Relaxed structures: MoSe2 on ZrNI

In the stack, the two sheets are strained by up to about 3% to share a cell.

The stack (I6Mo4N6Se8Zr6), relaxed in r2SCAN+rVV10:
30
Lattice="6.5363 0 0 3.2682 5.6606 0 0 0 27.9479" pbc="T T F"
I 4.357 -0.001 7.022
I 7.625 1.886 7.022
I 4.357 3.773 7.022
Zr -0.001 0 9.215
Zr 3.268 1.886 9.214
Zr 6.536 3.773 9.215
N 2.178 0 9.614
N 5.447 1.886 9.614
N 8.714 3.773 9.614
N 3.268 1.887 11.338
N 6.535 3.773 11.34
N 9.803 5.66 11.34
Zr 2.178 0 11.738
Zr 5.446 1.886 11.737
Zr 2.178 3.773 11.737
I 4.352 0.002 13.935
I 1.094 1.885 13.929
I 4.355 3.772 13.937
Se 3.579 2.056 17.611
Se 6.842 2.059 17.622
Se 5.216 4.892 17.614
Se 8.486 4.884 17.617
Mo 0.312 0.17 19.291
Mo 3.581 0.171 19.289
Mo 1.945 2.999 19.29
Mo 5.21 3.003 19.29
Se 3.579 2.057 20.963
Se 6.846 2.058 20.964
Se 5.215 4.889 20.963
Se 8.482 4.887 20.964
